Relaxed surfaces of MgTa2N3 (P63/mcm)

Miller indices refer to the conventional cell with roughly a = 5.2 Å, c = 10.5 Å. A slab's termination, or an adsorbate's site, needn't be the most stable one. Unless it was free, the lattice is the bulk crystal's, which may come from another functional.

A (10-10) slab (8 Mg, 24 N and 16 Ta atoms), relaxed in r2SCAN:
48
Lattice="5.2074 0 0 0 10.4452 0 0 0 22.4396" pbc="T T F"
Mg 0 0 7.388
Mg 0 5.223 7.388
N 3.483 1.223 7.52
N 3.483 4 7.52
N 1.724 6.445 7.52
N 1.724 9.222 7.52
Ta 2.075 2.611 7.571
Ta 3.133 7.834 7.571
Ta 2.604 0 8.922
N 0.94 1.265 8.933
Ta 4.489 2.611 8.95
N 0.94 3.958 8.933
Ta 2.604 5.223 8.922
N 4.268 6.488 8.933
Ta 0.719 7.834 8.95
N 4.268 9.18 8.933
N 3.537 1.273 10.45
N 3.537 3.949 10.45
N 1.67 6.496 10.45
N 1.67 9.172 10.45
Mg 0 0 10.476
Ta 1.813 2.611 10.496
Mg 0 5.223 10.476
Ta 3.395 7.834 10.496
Ta 4.416 2.611 11.943
Ta 0.791 7.834 11.943
Mg 2.604 0 11.963
N 0.933 1.273 11.99
N 0.933 3.949 11.99
Mg 2.604 5.223 11.963
N 4.274 6.496 11.99
N 4.274 9.172 11.99
Ta 0 0 13.518
N 3.544 1.265 13.507
Ta 1.885 2.611 13.49
N 3.544 3.958 13.507
Ta 0 5.223 13.518
N 1.664 6.488 13.507
Ta 3.322 7.834 13.49
N 1.664 9.18 13.507
N 0.88 1.223 14.92
Ta 4.678 2.611 14.868
N 0.88 4 14.92
N 4.328 6.445 14.92
Ta 0.529 7.834 14.868
N 4.328 9.222 14.92
Mg 2.604 0 15.051
Mg 2.604 5.223 15.051

A (10-10) slab with O added as an adsorbate (16 Mg, 48 N, 1 O and 32 Ta atoms), relaxed in r2SCAN with the first 48 atoms held:
97
Lattice="10.4149 0 0 0 10.4452 0 0 0 22.4396" pbc="T T F"
Mg 0 0 6.138
Mg 5.207 0 6.138
Mg 0 5.223 6.138
Mg 5.207 5.223 6.138
N 3.483 1.223 6.27
N 8.691 1.223 6.27
Ta 2.075 2.611 6.321
Ta 7.282 2.611 6.321
N 3.483 4 6.27
N 8.691 4 6.27
N 1.724 6.445 6.27
N 6.931 6.445 6.27
Ta 3.133 7.834 6.321
Ta 8.34 7.834 6.321
N 1.724 9.222 6.27
N 6.931 9.222 6.27
Ta 2.604 0 7.672
Ta 7.811 0 7.672
N 0.94 1.265 7.683
N 6.147 1.265 7.683
Ta 4.489 2.611 7.7
Ta 9.696 2.611 7.7
N 0.94 3.958 7.683
N 6.147 3.958 7.683
Ta 2.604 5.223 7.672
Ta 7.811 5.223 7.672
N 4.268 6.488 7.683
N 9.475 6.488 7.683
Ta 0.719 7.834 7.7
Ta 5.926 7.834 7.7
N 4.268 9.18 7.683
N 9.475 9.18 7.683
Mg 0 0 9.226
Mg 5.207 0 9.226
N 3.537 1.273 9.2
N 8.744 1.273 9.2
Ta 1.813 2.611 9.246
Ta 7.02 2.611 9.246
N 3.537 3.949 9.2
N 8.744 3.949 9.2
Mg 0 5.223 9.226
Mg 5.207 5.223 9.226
N 1.67 6.496 9.2
N 6.878 6.496 9.2
Ta 3.395 7.834 9.246
Ta 8.602 7.834 9.246
N 1.67 9.172 9.2
N 6.878 9.172 9.2
Mg 2.589 0.007 10.718
Mg 7.83 0.001 10.717
N 0.921 1.264 10.736
N 6.141 1.272 10.73
Ta 4.415 2.612 10.696
Ta 9.631 2.61 10.701
N 0.926 3.957 10.718
N 6.139 3.952 10.73
Mg 2.603 5.216 10.718
Mg 7.82 5.223 10.734
N 4.274 6.496 10.743
N 9.483 6.496 10.744
Ta 0.784 7.84 10.697
Ta 6.003 7.838 10.684
N 4.268 9.179 10.737
N 9.484 9.171 10.755
Ta 1.86 2.614 12.219
Ta 7.05 2.613 12.171
N 8.754 3.943 12.247
Ta 8.528 7.825 12.247
N 6.877 9.18 12.229
Ta 5.195 10.381 12.249
Ta 0.02 0.063 12.342
N 3.562 1.274 12.28
N 8.731 1.292 12.331
N 3.572 3.947 12.275
Ta 0.002 5.229 12.277
Ta 5.229 5.295 12.271
N 1.667 6.492 12.256
N 6.875 6.504 12.252
Ta 3.312 7.837 12.255
N 1.654 9.191 12.268
N 6.109 1.207 13.624
Ta 4.73 2.613 13.613
N 0.952 3.983 13.608
N 6.1 4.009 13.615
Ta 0.536 7.836 13.619
Ta 5.765 7.84 13.621
N 0.919 1.264 13.676
Ta 9.819 2.72 13.716
N 9.545 6.435 13.677
N 4.331 6.46 13.683
N 4.323 9.217 13.683
N 9.546 9.222 13.678
Mg 2.618 0.024 13.809
Mg 2.626 5.212 13.788
Mg 7.793 10.374 13.781
Mg 7.957 4.992 14.08
O 8.72 3.409 15.033

A (10-10) slab with O added as an adsorbate (16 Mg, 48 N, 1 O and 32 Ta atoms), relaxed in r2SCAN with the first 48 atoms held:
97
Lattice="10.4149 0 0 0 10.4452 0 0 0 22.4396" pbc="T T F"
Mg 0 0 6.138
Mg 5.207 0 6.138
Mg 0 5.223 6.138
Mg 5.207 5.223 6.138
N 3.483 1.223 6.27
N 8.691 1.223 6.27
Ta 2.075 2.611 6.321
Ta 7.282 2.611 6.321
N 3.483 4 6.27
N 8.691 4 6.27
N 1.724 6.445 6.27
N 6.931 6.445 6.27
Ta 3.133 7.834 6.321
Ta 8.34 7.834 6.321
N 1.724 9.222 6.27
N 6.931 9.222 6.27
Ta 2.604 0 7.672
Ta 7.811 0 7.672
N 0.94 1.265 7.683
N 6.147 1.265 7.683
Ta 4.489 2.611 7.7
Ta 9.696 2.611 7.7
N 0.94 3.958 7.683
N 6.147 3.958 7.683
Ta 2.604 5.223 7.672
Ta 7.811 5.223 7.672
N 4.268 6.488 7.683
N 9.475 6.488 7.683
Ta 0.719 7.834 7.7
Ta 5.926 7.834 7.7
N 4.268 9.18 7.683
N 9.475 9.18 7.683
Mg 0 0 9.226
Mg 5.207 0 9.226
N 3.537 1.273 9.2
N 8.744 1.273 9.2
Ta 1.813 2.611 9.246
Ta 7.02 2.611 9.246
N 3.537 3.949 9.2
N 8.744 3.949 9.2
Mg 0 5.223 9.226
Mg 5.207 5.223 9.226
N 1.67 6.496 9.2
N 6.878 6.496 9.2
Ta 3.395 7.834 9.246
Ta 8.602 7.834 9.246
N 1.67 9.172 9.2
N 6.878 9.172 9.2
N 6.144 1.272 10.74
Ta 4.41 2.611 10.688
Ta 9.63 2.611 10.695
N 6.144 3.951 10.74
Mg 2.59 5.225 10.723
Mg 7.816 5.233 10.717
N 4.274 6.496 10.731
N 9.49 6.488 10.725
Ta 0.784 7.834 10.695
Ta 5.999 7.834 10.697
N 4.274 9.172 10.731
N 9.49 9.18 10.725
Mg 2.59 10.443 10.723
Mg 7.816 10.435 10.717
N 0.93 1.273 10.751
N 0.93 3.949 10.751
Ta 3.37 7.834 12.177
Ta 8.551 7.834 12.217
Ta 5.211 0.072 12.259
N 3.534 1.264 12.254
N 8.752 1.259 12.264
Ta 1.892 2.611 12.259
Ta 7.11 2.611 12.264
N 3.534 3.958 12.254
N 8.752 3.964 12.264
Ta 5.211 5.15 12.259
Ta 10.395 5.228 12.303
N 1.67 6.505 12.277
N 6.851 6.495 12.271
N 1.67 9.162 12.277
N 6.851 9.173 12.271
Ta 10.395 10.44 12.303
Ta 4.651 2.611 13.624
Ta 9.875 2.611 13.621
N 4.321 6.432 13.612
N 9.499 6.464 13.639
Ta 5.694 7.834 13.612
N 4.321 9.235 13.612
N 9.499 9.204 13.639
N 0.882 1.219 13.683
N 6.092 1.233 13.685
N 0.882 4.003 13.683
N 6.092 3.99 13.685
Ta 0.595 7.834 13.687
Mg 7.789 5.258 13.808
Mg 7.789 10.41 13.808
Mg 2.558 5.312 13.86
Mg 2.558 10.356 13.86
O 1.9 7.834 14.96

A (10-10) slab (16 Mg, 48 N and 32 Ta atoms), relaxed in r2SCAN with the first 48 atoms held:
96
Lattice="10.4149 0 0 0 10.4452 0 0 0 22.4396" pbc="T T F"
Mg 0 0 6.138
Mg 5.207 0 6.138
Mg 0 5.223 6.138
Mg 5.207 5.223 6.138
N 3.483 1.223 6.27
N 8.691 1.223 6.27
Ta 2.075 2.611 6.321
Ta 7.282 2.611 6.321
N 3.483 4 6.27
N 8.691 4 6.27
N 1.724 6.445 6.27
N 6.931 6.445 6.27
Ta 3.133 7.834 6.321
Ta 8.34 7.834 6.321
N 1.724 9.222 6.27
N 6.931 9.222 6.27
Ta 2.604 0 7.672
Ta 7.811 0 7.672
N 0.94 1.265 7.683
N 6.147 1.265 7.683
Ta 4.489 2.611 7.7
Ta 9.696 2.611 7.7
N 0.94 3.958 7.683
N 6.147 3.958 7.683
Ta 2.604 5.223 7.672
Ta 7.811 5.223 7.672
N 4.268 6.488 7.683
N 9.475 6.488 7.683
Ta 0.719 7.834 7.7
Ta 5.926 7.834 7.7
N 4.268 9.18 7.683
N 9.475 9.18 7.683
Mg 0 0 9.226
Mg 5.207 0 9.226
N 3.537 1.273 9.2
N 8.744 1.273 9.2
Ta 1.813 2.611 9.246
Ta 7.02 2.611 9.246
N 3.537 3.949 9.2
N 8.744 3.949 9.2
Mg 0 5.223 9.226
Mg 5.207 5.223 9.226
N 1.67 6.496 9.2
N 6.878 6.496 9.2
Ta 3.395 7.834 9.246
Ta 8.602 7.834 9.246
N 1.67 9.172 9.2
N 6.878 9.172 9.2
Mg 2.604 0.001 10.713
Mg 7.811 0 10.714
N 0.933 1.273 10.74
N 6.142 1.273 10.74
Ta 4.417 2.612 10.694
Ta 9.624 2.611 10.694
N 6.141 3.949 10.739
N 0.933 3.95 10.74
Mg 2.604 5.223 10.713
Mg 7.812 5.222 10.714
N 4.274 6.497 10.74
N 9.482 6.495 10.741
Ta 0.791 7.834 10.694
Ta 5.999 7.835 10.694
N 4.275 9.173 10.74
N 9.482 9.172 10.74
Ta 1.886 2.613 12.239
Ta 7.092 2.611 12.239
Ta 3.322 7.835 12.242
Ta 8.529 7.833 12.241
Ta 0.001 0.001 12.264
Ta 5.209 0 12.267
N 3.545 1.267 12.259
N 8.752 1.265 12.257
N 3.543 3.959 12.257
N 8.752 3.956 12.257
Ta 0.001 5.224 12.267
Ta 5.208 5.225 12.265
N 1.664 6.489 12.255
N 6.872 6.487 12.257
N 1.665 9.181 12.256
N 6.873 9.181 12.256
Ta 4.68 2.612 13.619
Ta 9.887 2.612 13.618
Ta 0.53 7.835 13.618
Ta 5.738 7.835 13.618
N 0.881 1.224 13.667
N 6.089 1.222 13.67
N 0.881 4 13.669
N 6.088 4 13.667
N 4.329 6.446 13.668
N 9.536 6.446 13.67
N 4.33 9.224 13.671
N 9.538 9.223 13.669
Mg 2.605 0.001 13.803
Mg 7.815 0.001 13.802
Mg 2.604 5.223 13.802
Mg 7.813 5.221 13.801
